Relaxed structures: Cu(001) on ZrO2(101) (tetragonal zirconia structure)

The metal film is strained to fit the substrate, and the learned potential PET-MAD placed it. DFT then relaxed the substrate's upper half and the film's two nearest planes, with the rest of the film rigid.

The substrate's slab alone (48 O and 24 Zr atoms), relaxed in r2SCAN+rVV10:
72
Lattice="-6.3211 3.5935 0 -6.3211 -10.7805 0 0 0 26.0998" pbc="T T F"
O -7.342 -8.796 5.5
O -7.342 -5.202 5.5
O -7.342 -1.609 5.5
O -1.021 -1.609 5.5
O -10.836 -7.143 5.751
O -4.515 -7.143 5.751
O -4.515 -3.549 5.751
O -4.515 0.044 5.751
Zr -5.489 -8.908 6.36
Zr -5.489 -5.314 6.36
Zr -5.489 -1.721 6.36
Zr -5.489 1.873 6.36
Zr -8.568 -7.261 6.455
Zr -8.568 -3.667 6.455
Zr -2.247 -3.667 6.455
Zr -2.247 -0.074 6.455
O -9.403 -8.99 7.049
O -9.403 -5.397 7.049
O -9.403 -1.803 7.049
O -3.082 -1.803 7.049
O -6.687 -7.078 7.276
O -6.687 -3.484 7.276
O -6.687 0.109 7.276
O -0.366 0.109 7.276
O -5.256 -8.886 8.438
O -5.256 -5.293 8.438
O -5.256 -1.7 8.438
O -5.257 1.894 8.438
O -8.82 -7.187 8.737
O -8.82 -3.593 8.737
O -2.499 -3.593 8.737
O -2.499 0 8.737
Zr -6.514 -7.187 9.327
Zr -9.674 -5.39 9.327
Zr -3.353 -5.39 9.327
Zr -6.514 -3.593 9.327
Zr -3.353 -1.797 9.327
Zr -6.514 0 9.327
Zr -0.193 0 9.327
Zr -3.353 1.797 9.327
O -7.405 -8.98 9.935
O -7.405 -5.387 9.935
O -7.405 -1.793 9.935
O -1.084 -1.793 9.935
O -10.94 -7.089 10.213
O -4.619 -7.089 10.213
O -4.619 -3.496 10.213
O -4.619 0.098 10.213
O -9.519 -8.877 11.379
O -9.519 -5.284 11.379
O -3.198 -5.284 11.379
O -3.198 -1.69 11.379
O -6.782 -7.188 11.605
O -6.782 -3.594 11.605
O -6.782 -0.001 11.605
O -0.461 -0.001 11.605
Zr -7.636 -9.043 12.194
Zr -7.636 -5.45 12.194
Zr -7.636 -1.856 12.194
Zr -1.315 -1.856 12.194
Zr -10.716 -7.122 12.296
Zr -4.395 -7.122 12.296
Zr -4.395 -3.528 12.296
Zr -4.395 0.065 12.296
O -5.363 -8.943 12.909
O -5.363 -5.35 12.909
O -5.363 -1.756 12.909
O -5.363 1.837 12.909
O -8.853 -7.019 13.144
O -8.853 -3.426 13.144
O -2.532 -3.426 13.144
O -2.532 0.168 13.144

The strained film alone (60 Cu atoms), relaxed in r2SCAN+rVV10:
60
Lattice="-6.3211 3.5935 0 -6.3211 -10.7805 0 0 0 26.0998" pbc="T T F"
Cu -6.315 -9.114 15.238
Cu -8.422 -7.916 15.238
Cu -5.05 -6.958 15.238
Cu -10.529 -6.718 15.238
Cu -7.158 -5.76 15.238
Cu -3.786 -4.802 15.238
Cu -9.264 -4.562 15.238
Cu -5.893 -3.604 15.238
Cu -2.522 -2.646 15.238
Cu -8 -2.406 15.238
Cu -4.629 -1.448 15.238
Cu -1.258 -0.49 15.238
Cu -6.736 -0.25 15.238
Cu -3.365 0.708 15.238
Cu -5.472 1.906 15.238
Cu -8.001 -9.592 17.031
Cu -10.108 -8.394 17.031
Cu -6.737 -7.436 17.031
Cu -12.215 -7.196 17.031
Cu -8.844 -6.238 17.031
Cu -5.472 -5.28 17.031
Cu -10.951 -5.04 17.031
Cu -7.579 -4.082 17.031
Cu -4.208 -3.124 17.031
Cu -9.686 -2.884 17.031
Cu -6.315 -1.926 17.031
Cu -2.944 -0.968 17.031
Cu -8.422 -0.728 17.031
Cu -5.051 0.23 17.031
Cu -7.158 1.428 17.031
Cu -6.315 -9.112 18.887
Cu -8.422 -7.914 18.887
Cu -5.051 -6.956 18.887
Cu -10.529 -6.716 18.887
Cu -7.158 -5.758 18.887
Cu -3.787 -4.8 18.887
Cu -9.265 -4.56 18.887
Cu -5.894 -3.602 18.887
Cu -2.522 -2.644 18.887
Cu -8.001 -2.404 18.887
Cu -4.63 -1.446 18.887
Cu -1.258 -0.487 18.887
Cu -6.737 -0.248 18.887
Cu -3.365 0.71 18.887
Cu -5.472 1.908 18.887
Cu -8.001 -9.591 20.668
Cu -10.108 -8.393 20.668
Cu -6.737 -7.435 20.668
Cu -12.215 -7.195 20.668
Cu -8.844 -6.237 20.668
Cu -5.472 -5.279 20.668
Cu -10.951 -5.039 20.668
Cu -7.579 -4.081 20.668
Cu -4.208 -3.123 20.668
Cu -9.686 -2.883 20.668
Cu -6.315 -1.925 20.668
Cu -2.944 -0.967 20.668
Cu -8.422 -0.727 20.668
Cu -5.051 0.231 20.668
Cu -7.158 1.429 20.668
